Relaxed structures from a DFT study of NH2N adsorbed on N-terminated ε-TaN(10-11)

They can include metastable forms and reference structures, such as a clean host or a free molecule. Learned potentials proposed many of the starting structures, and made any amorphous part.

A slab (H2N50Ta48), relaxed in rev-vdW-DF2 with the first 56 atoms held:
100
Lattice="10.7408 0 0 0 10.4199 0 0 0 25" pbc="T T F"
N 3.712 1.023 6
N 9.083 3.628 6
N 3.712 6.233 6
N 9.083 8.838 6
Ta 5.541 0 6.553
Ta 0.17 2.605 6.553
Ta 5.541 5.21 6.553
Ta 0.17 7.815 6.553
Ta 2.224 0 6.961
N 7.594 0.559 6.961
Ta 7.594 2.605 6.961
N 2.224 3.164 6.961
Ta 2.224 5.21 6.961
N 7.594 5.769 6.961
Ta 7.594 7.815 6.961
N 2.224 8.374 6.961
Ta 9.648 0 7.369
Ta 4.277 2.605 7.369
Ta 9.648 5.21 7.369
Ta 4.277 7.815 7.369
N 0.735 1.023 7.922
N 6.106 3.628 7.922
N 0.735 6.233 7.922
N 6.106 8.838 7.922
N 5.292 1.023 8.447
N 10.662 3.628 8.447
N 5.292 6.233 8.447
N 10.662 8.838 8.447
Ta 7.12 0 9
Ta 1.75 2.605 9
Ta 7.12 5.21 9
Ta 1.75 7.815 9
Ta 3.803 0 9.408
N 9.174 0.559 9.408
Ta 9.174 2.605 9.408
N 3.803 3.164 9.408
Ta 3.803 5.21 9.408
N 9.174 5.769 9.408
Ta 9.174 7.815 9.408
N 3.803 8.374 9.408
Ta 0.486 0 9.816
Ta 5.857 2.605 9.816
Ta 0.486 5.21 9.816
Ta 5.857 7.815 9.816
N 2.315 1.023 10.369
N 7.685 3.628 10.369
N 2.315 6.233 10.369
N 7.685 8.838 10.369
N 6.872 1.023 10.894
N 1.501 3.628 10.894
N 6.872 6.233 10.894
N 1.501 8.838 10.894
Ta 8.7 0 11.447
Ta 3.33 2.605 11.447
Ta 8.7 5.21 11.447
Ta 3.33 7.815 11.447
Ta 0.014 2.598 11.843
N 5.379 8.37 11.847
N 0.015 0.557 11.857
N 5.381 3.145 11.864
Ta 5.396 5.189 11.851
N 0.011 5.772 11.863
Ta 0.016 7.812 11.856
Ta 5.383 10.415 11.853
Ta 2.074 0.003 12.259
Ta 7.435 2.6 12.264
Ta 2.068 5.213 12.275
Ta 7.431 7.815 12.279
N 3.884 1.025 12.807
N 9.273 3.631 12.795
N 3.916 6.223 12.791
N 9.274 8.841 12.805
N 8.406 1.002 13.332
N 3.05 3.608 13.324
N 8.419 6.209 13.347
N 3.067 8.799 13.304
Ta 10.346 0.024 13.938
Ta 4.97 2.584 13.939
Ta 10.354 5.249 13.944
Ta 4.991 7.78 13.896
Ta 6.841 0.001 14.265
N 1.596 0.626 14.275
Ta 1.483 2.632 14.257
N 6.995 3.171 14.323
Ta 6.879 5.183 14.269
N 6.997 8.405 14.342
N 1.667 5.815 14.355
Ta 1.557 7.84 14.376
Ta 9.094 2.642 14.591
Ta 3.745 5.196 14.59
Ta 9.123 7.859 14.606
Ta 3.582 10.383 14.706
N 5.334 0.91 15.159
N 10.737 3.591 15.161
N 5.379 6.168 15.155
N 10.735 8.836 15.203
N 3.013 8.705 15.769
N 2.829 9.8 16.691
H 1.838 9.956 16.919
H 3.404 9.719 17.535

A slab (H2N50Ta48), relaxed in rev-vdW-DF2 with the first 56 atoms held:
100
Lattice="10.7408 0 0 0 10.4199 0 0 0 25" pbc="T T F"
N 3.712 1.023 6
N 9.083 3.628 6
N 3.712 6.233 6
N 9.083 8.838 6
Ta 5.541 0 6.553
Ta 0.17 2.605 6.553
Ta 5.541 5.21 6.553
Ta 0.17 7.815 6.553
Ta 2.224 0 6.961
N 7.594 0.559 6.961
Ta 7.594 2.605 6.961
N 2.224 3.164 6.961
Ta 2.224 5.21 6.961
N 7.594 5.769 6.961
Ta 7.594 7.815 6.961
N 2.224 8.374 6.961
Ta 9.648 0 7.369
Ta 4.277 2.605 7.369
Ta 9.648 5.21 7.369
Ta 4.277 7.815 7.369
N 0.735 1.023 7.922
N 6.106 3.628 7.922
N 0.735 6.233 7.922
N 6.106 8.838 7.922
N 5.292 1.023 8.447
N 10.662 3.628 8.447
N 5.292 6.233 8.447
N 10.662 8.838 8.447
Ta 7.12 0 9
Ta 1.75 2.605 9
Ta 7.12 5.21 9
Ta 1.75 7.815 9
Ta 3.803 0 9.408
N 9.174 0.559 9.408
Ta 9.174 2.605 9.408
N 3.803 3.164 9.408
Ta 3.803 5.21 9.408
N 9.174 5.769 9.408
Ta 9.174 7.815 9.408
N 3.803 8.374 9.408
Ta 0.486 0 9.816
Ta 5.857 2.605 9.816
Ta 0.486 5.21 9.816
Ta 5.857 7.815 9.816
N 2.315 1.023 10.369
N 7.685 3.628 10.369
N 2.315 6.233 10.369
N 7.685 8.838 10.369
N 6.872 1.023 10.894
N 1.501 3.628 10.894
N 6.872 6.233 10.894
N 1.501 8.838 10.894
Ta 8.7 0 11.447
Ta 3.33 2.605 11.447
Ta 8.7 5.21 11.447
Ta 3.33 7.815 11.447
Ta 0.017 2.593 11.847
N 0.017 0.553 11.863
N 5.383 3.153 11.854
Ta 5.392 5.193 11.85
N 0.009 5.764 11.858
Ta 0.019 7.807 11.863
N 5.374 8.365 11.854
Ta 5.388 10.407 11.859
Ta 2.073 0.006 12.272
Ta 7.437 2.605 12.263
Ta 2.067 5.209 12.268
Ta 7.417 7.808 12.275
N 3.893 1.034 12.781
N 9.275 3.626 12.793
N 3.907 6.224 12.806
N 9.264 8.839 12.805
N 8.412 1.005 13.326
N 3.04 3.602 13.315
N 8.414 6.209 13.341
N 3.039 8.807 13.355
Ta 10.351 0.026 13.937
Ta 4.969 2.597 13.922
Ta 10.348 5.229 13.938
Ta 4.936 7.782 13.953
N 1.61 0.614 14.317
Ta 1.495 2.615 14.273
N 7.005 3.188 14.314
Ta 6.866 5.191 14.269
N 1.642 5.798 14.336
Ta 1.474 7.802 14.284
N 6.977 8.392 14.333
Ta 6.886 10.415 14.264
Ta 3.684 0.015 14.642
Ta 9.095 2.638 14.595
Ta 3.739 5.169 14.596
Ta 9.094 7.852 14.599
N 5.397 0.964 15.13
N 10.736 3.587 15.163
N 5.366 6.123 15.195
N 10.729 8.801 15.17
N 4.193 8.75 15.693
N 4.888 8.595 16.869
H 5.166 7.619 17.024
H 4.432 9.018 17.678

A slab (H2N50Ta48), relaxed in rev-vdW-DF2 with the first 56 atoms held:
100
Lattice="10.7408 0 0 0 10.4199 0 0 0 25" pbc="T T F"
N 3.712 1.023 6
N 9.083 3.628 6
N 3.712 6.233 6
N 9.083 8.838 6
Ta 5.541 0 6.553
Ta 0.17 2.605 6.553
Ta 5.541 5.21 6.553
Ta 0.17 7.815 6.553
Ta 2.224 0 6.961
N 7.594 0.559 6.961
Ta 7.594 2.605 6.961
N 2.224 3.164 6.961
Ta 2.224 5.21 6.961
N 7.594 5.769 6.961
Ta 7.594 7.815 6.961
N 2.224 8.374 6.961
Ta 9.648 0 7.369
Ta 4.277 2.605 7.369
Ta 9.648 5.21 7.369
Ta 4.277 7.815 7.369
N 0.735 1.023 7.922
N 6.106 3.628 7.922
N 0.735 6.233 7.922
N 6.106 8.838 7.922
N 5.292 1.023 8.447
N 10.662 3.628 8.447
N 5.292 6.233 8.447
N 10.662 8.838 8.447
Ta 7.12 0 9
Ta 1.75 2.605 9
Ta 7.12 5.21 9
Ta 1.75 7.815 9
Ta 3.803 0 9.408
N 9.174 0.559 9.408
Ta 9.174 2.605 9.408
N 3.803 3.164 9.408
Ta 3.803 5.21 9.408
N 9.174 5.769 9.408
Ta 9.174 7.815 9.408
N 3.803 8.374 9.408
Ta 0.486 0 9.816
Ta 5.857 2.605 9.816
Ta 0.486 5.21 9.816
Ta 5.857 7.815 9.816
N 2.315 1.023 10.369
N 7.685 3.628 10.369
N 2.315 6.233 10.369
N 7.685 8.838 10.369
N 6.872 1.023 10.894
N 1.501 3.628 10.894
N 6.872 6.233 10.894
N 1.501 8.838 10.894
Ta 8.7 0 11.447
Ta 3.33 2.605 11.447
Ta 8.7 5.21 11.447
Ta 3.33 7.815 11.447
Ta 0.026 2.587 11.841
Ta 5.376 5.203 11.831
N 0.01 0.55 11.857
N 5.382 3.16 11.853
N 0.01 5.753 11.87
Ta 0.019 7.799 11.858
N 5.379 8.37 11.857
Ta 5.39 10.413 11.853
Ta 7.44 2.598 12.27
Ta 2.064 5.211 12.267
Ta 7.427 7.824 12.267
Ta 2.067 10.409 12.26
N 3.899 1.022 12.794
N 9.293 3.627 12.816
N 3.904 6.232 12.793
N 9.268 8.844 12.795
N 3.048 3.613 13.325
N 8.422 6.241 13.32
N 3.048 8.815 13.329
N 8.426 1.015 13.365
Ta 10.346 0.016 13.94
Ta 4.965 2.635 13.927
Ta 4.981 7.84 13.934
Ta 10.355 5.218 13.986
Ta 1.529 2.562 14.237
Ta 6.856 0.01 14.277
N 1.63 0.545 14.323
N 6.966 3.176 14.302
Ta 6.866 5.2 14.304
N 1.633 5.806 14.321
Ta 1.496 7.819 14.262
N 6.994 8.425 14.327
Ta 3.727 0.029 14.594
Ta 9.07 2.666 14.644
Ta 3.741 5.243 14.593
Ta 9.101 7.829 14.573
N 0.114 3.545 15.123
N 5.359 0.994 15.165
N 5.371 6.196 15.169
N 10.739 8.776 15.167
N 8.678 4.995 15.435
N 8.662 3.952 16.448
H 7.774 3.943 16.961
H 9.461 4.046 17.084

A slab (H2N50Ta48), relaxed in rev-vdW-DF2 with the first 56 atoms held:
100
Lattice="10.7408 0 0 0 10.4199 0 0 0 25" pbc="T T F"
N 3.712 1.023 6
N 9.083 3.628 6
N 3.712 6.233 6
N 9.083 8.838 6
Ta 5.541 0 6.553
Ta 0.17 2.605 6.553
Ta 5.541 5.21 6.553
Ta 0.17 7.815 6.553
Ta 2.224 0 6.961
N 7.594 0.559 6.961
Ta 7.594 2.605 6.961
N 2.224 3.164 6.961
Ta 2.224 5.21 6.961
N 7.594 5.769 6.961
Ta 7.594 7.815 6.961
N 2.224 8.374 6.961
Ta 9.648 0 7.369
Ta 4.277 2.605 7.369
Ta 9.648 5.21 7.369
Ta 4.277 7.815 7.369
N 0.735 1.023 7.922
N 6.106 3.628 7.922
N 0.735 6.233 7.922
N 6.106 8.838 7.922
N 5.292 1.023 8.447
N 10.662 3.628 8.447
N 5.292 6.233 8.447
N 10.662 8.838 8.447
Ta 7.12 0 9
Ta 1.75 2.605 9
Ta 7.12 5.21 9
Ta 1.75 7.815 9
Ta 3.803 0 9.408
N 9.174 0.559 9.408
Ta 9.174 2.605 9.408
N 3.803 3.164 9.408
Ta 3.803 5.21 9.408
N 9.174 5.769 9.408
Ta 9.174 7.815 9.408
N 3.803 8.374 9.408
Ta 0.486 0 9.816
Ta 5.857 2.605 9.816
Ta 0.486 5.21 9.816
Ta 5.857 7.815 9.816
N 2.315 1.023 10.369
N 7.685 3.628 10.369
N 2.315 6.233 10.369
N 7.685 8.838 10.369
N 6.872 1.023 10.894
N 1.501 3.628 10.894
N 6.872 6.233 10.894
N 1.501 8.838 10.894
Ta 8.7 0 11.447
Ta 3.33 2.605 11.447
Ta 8.7 5.21 11.447
Ta 3.33 7.815 11.447
Ta 0.022 2.587 11.85
Ta 5.388 10.408 11.847
N 0.013 0.547 11.855
N 5.38 3.16 11.858
Ta 5.389 5.203 11.864
N 0.003 5.758 11.856
Ta 0.017 7.802 11.859
N 5.387 8.368 11.862
Ta 2.066 0 12.262
Ta 7.438 2.604 12.269
Ta 2.045 5.204 12.277
Ta 7.443 7.822 12.27
N 3.905 1.022 12.794
N 9.278 3.617 12.806
N 3.893 6.234 12.805
N 9.264 8.85 12.78
N 8.411 0.996 13.317
N 3.043 3.605 13.341
N 8.407 6.201 13.349
N 3.045 8.822 13.324
Ta 4.98 2.625 13.938
Ta 4.981 7.841 13.936
Ta 10.34 10.409 13.924
Ta 10.299 5.178 13.954
Ta 6.865 0.009 14.272
N 1.634 0.579 14.316
Ta 1.498 2.584 14.266
N 7.015 3.195 14.336
Ta 6.846 5.199 14.287
N 1.603 5.792 14.342
Ta 1.516 7.812 14.256
N 6.981 8.428 14.316
Ta 3.726 0.034 14.595
Ta 9.111 2.563 14.598
Ta 3.726 5.247 14.599
Ta 9.054 7.82 14.639
N 0.028 8.769 15.138
N 5.366 0.982 15.162
N 0.001 3.519 15.187
N 5.358 6.198 15.17
N 9.517 6.135 15.697
H 0.01 5.157 16.943
N 10.044 5.899 16.936
H 10.311 6.737 17.459
